Relaxed structures: F-43m BeS(100) on Fm-3m TbN(100)

2 cells of BeS(100) on 2 of TbN(100), with [001] along [001]; the film is strained by +1.0% and +1.0% in the plane and −0.8% along its normal. The learned potential PET-MAD placed the film on the substrate, for up to three pairs of terminations. DFT then relaxed up to 6 Å on each side of the interface, with the rest of the substrate held and the rest of the film rigid, and the same atoms of each slab alone.

The interface (16 Be, 18 N, 16 S and 18 Tb atoms), relaxed in r2SCAN+rVV10:
68
Lattice="3.4758 3.4758 0 -3.4758 3.4758 0 0 0 53.76" pbc="T T F"
N 1.733 1.734 7.327
Tb 0 3.474 7.293
N 1.733 5.21 7.327
Tb 0 6.95 7.293
N -0.005 3.474 9.65
N 3.47 3.474 9.65
Tb -1.734 1.739 9.666
Tb -1.734 5.214 9.666
Tb 0 0 12.11
N -1.738 1.738 12.11
N 1.738 1.738 12.11
Tb 0 3.476 12.11
N 0 0 14.567
Tb -1.738 1.738 14.567
Tb 1.738 1.738 14.567
N 0 3.476 14.567
Tb 0 0 17.025
N -1.738 1.738 17.025
N 1.738 1.738 17.025
Tb 0 3.476 17.025
N 0 0 19.483
Tb -1.738 1.738 19.483
Tb 1.738 1.738 19.483
N 0 3.476 19.483
Tb 0 0 21.941
N -1.738 1.738 21.941
N 1.738 1.738 21.941
Tb 0 3.476 21.941
Tb -1.719 1.738 24.384
N -0.004 3.498 24.419
Tb -1.718 5.214 24.397
N -0.004 6.929 24.419
N 1.565 1.738 26.633
Tb -3.42 3.484 26.845
Tb 0.056 3.467 26.845
N 1.714 5.213 26.909
Be -1.508 1.738 28.512
S -1.152 3.491 29.464
S 2.324 3.46 29.464
Be 0.572 3.445 30.689
Be -2.904 3.506 30.689
S 0.592 1.738 31.903
S 0.576 5.213 31.873
Be -1.162 1.738 33.087
Be -1.147 5.213 33.095
S -1.154 3.476 34.294
S 2.322 3.476 34.294
Be -2.892 3.476 35.5
Be 0.584 3.476 35.5
S 0.584 1.738 36.706
S 0.584 5.213 36.706
Be -1.154 1.738 37.912
Be -1.154 5.213 37.912
S -1.154 3.476 39.117
S 2.322 3.476 39.117
Be -2.892 3.476 40.323
Be 0.584 3.476 40.323
S 0.584 1.738 41.529
S 0.584 5.213 41.529
Be -1.155 1.741 42.722
Be -1.154 5.214 42.713
S -1.154 3.483 43.922
S 2.321 3.472 43.917
Be -2.895 3.474 45.135
Be 0.585 3.477 45.136
S 0.456 1.737 46.372
S 0.711 5.213 46.375
Be -1.155 5.213 46.528

The strained slab of F-43m BeS(100) alone (16 Be and 16 S atoms), relaxed in r2SCAN+rVV10:
32
Lattice="3.4758 3.4758 0 -3.4758 3.4758 0 0 0 30.24" pbc="T T F"
Be -1.159 1.74 6.507
S -1.166 3.605 6.649
S 2.311 3.35 6.651
Be -2.902 3.473 7.89
Be 0.573 3.474 7.89
S 0.567 1.736 9.105
S 0.579 5.212 9.106
Be -1.166 1.738 10.311
Be -1.164 5.213 10.303
S -1.165 3.475 11.499
S 2.311 3.475 11.499
Be -2.903 3.475 12.705
Be 0.573 3.475 12.705
S 0.573 1.737 13.911
S 0.573 5.213 13.911
Be -1.165 1.737 15.117
Be -1.165 5.213 15.117
S -1.165 3.475 16.322
S 2.311 3.475 16.322
Be -2.903 3.475 17.528
Be 0.573 3.475 17.528
S 0.573 1.737 18.734
S 0.573 5.213 18.734
Be -1.166 1.74 19.927
Be -1.165 5.213 19.918
S -1.165 3.483 21.127
S 2.31 3.471 21.122
Be -2.907 3.474 22.34
Be 0.574 3.477 22.341
S 0.445 1.737 23.577
S 0.7 5.212 23.58
Be -1.166 5.213 23.733

The interface (16 Be, 18 N, 16 S and 18 Tb atoms), relaxed in r2SCAN+rVV10:
68
Lattice="3.4758 3.4758 0 -3.4758 3.4758 0 0 0 56" pbc="T T F"
N 1.733 1.734 7.237
Tb 0 3.474 7.204
N 1.733 5.21 7.237
Tb 0 6.95 7.204
Tb -1.734 1.739 9.577
N -0.005 3.474 9.56
N 3.47 3.474 9.56
Tb -1.734 5.214 9.577
Tb 0 0 12.02
N -1.738 1.738 12.02
N 1.738 1.738 12.02
Tb 0 3.476 12.02
N 0 0 14.477
Tb -1.738 1.738 14.477
Tb 1.738 1.738 14.477
N 0 3.476 14.477
Tb 0 0 16.935
N -1.738 1.738 16.935
N 1.738 1.738 16.935
Tb 0 3.476 16.935
N 0 0 19.393
Tb -1.738 1.738 19.393
Tb 1.738 1.738 19.393
N 0 3.476 19.393
Tb 0 0 21.851
N -1.738 1.738 21.851
N 1.738 1.738 21.851
Tb 0 3.476 21.851
N -0.002 3.487 24.325
Tb -1.736 5.213 24.312
Tb 1.737 5.213 24.312
N -0.002 6.94 24.326
N -1.688 1.741 26.628
N 1.675 1.741 26.627
Tb 0.001 0.004 26.736
Tb 0 3.468 26.736
S -0.015 5.205 29.342
Be -1.329 5.203 30.782
Be 1.299 5.203 30.782
S -1.753 3.465 31.843
S 1.722 3.465 31.843
Be -0.016 3.45 33.062
Be 3.46 3.481 33.061
S -0.019 1.727 34.272
S -0.018 5.203 34.258
Be 1.719 1.727 35.469
Be 1.719 5.203 35.469
S -1.756 3.465 36.675
S 1.719 3.465 36.675
Be -0.019 3.465 37.881
Be 3.457 3.465 37.881
S -0.019 1.727 39.087
S -0.019 5.203 39.087
Be 1.719 1.727 40.293
Be 1.719 5.203 40.293
S -1.756 3.465 41.499
S 1.719 3.465 41.499
Be -0.019 3.465 42.705
Be 3.457 3.465 42.705
S -0.019 1.727 43.912
S -0.019 5.203 43.891
Be -1.734 5.204 45.098
Be 1.695 5.204 45.098
S -1.758 3.466 46.312
S 1.717 3.466 46.311
Be -0.021 0.424 47.386
Be -0.021 3.027 47.387
S -0.025 1.725 48.802

The strained slab of F-43m BeS(100) alone (16 Be and 16 S atoms), relaxed in r2SCAN+rVV10:
32
Lattice="3.4758 3.4758 0 -3.4758 3.4758 0 0 0 33.6" pbc="T T F"
S -0.02 5.199 7.065
Be -1.328 5.199 8.464
Be 1.288 5.199 8.464
S -1.758 3.462 9.566
S 1.718 3.461 9.566
Be -0.02 3.438 10.782
Be 3.455 3.487 10.782
S -0.021 1.725 11.992
S -0.021 5.201 11.973
Be 1.717 1.726 13.183
Be 1.718 5.202 13.183
S -1.758 3.464 14.389
S 1.717 3.464 14.389
Be -0.02 3.464 15.595
Be 3.455 3.464 15.595
S -0.02 1.726 16.801
S -0.02 5.202 16.801
Be 1.717 1.726 18.007
Be 1.718 5.202 18.007
S -1.758 3.464 19.213
S 1.717 3.464 19.213
Be -0.02 3.464 20.419
Be 3.455 3.464 20.419
S -0.02 1.726 21.626
S -0.02 5.202 21.605
Be -1.736 5.204 22.811
Be 1.693 5.203 22.811
S -1.76 3.466 24.026
S 1.715 3.466 24.025
Be -0.023 0.424 25.099
Be -0.023 3.026 25.101
S -0.027 1.725 26.515
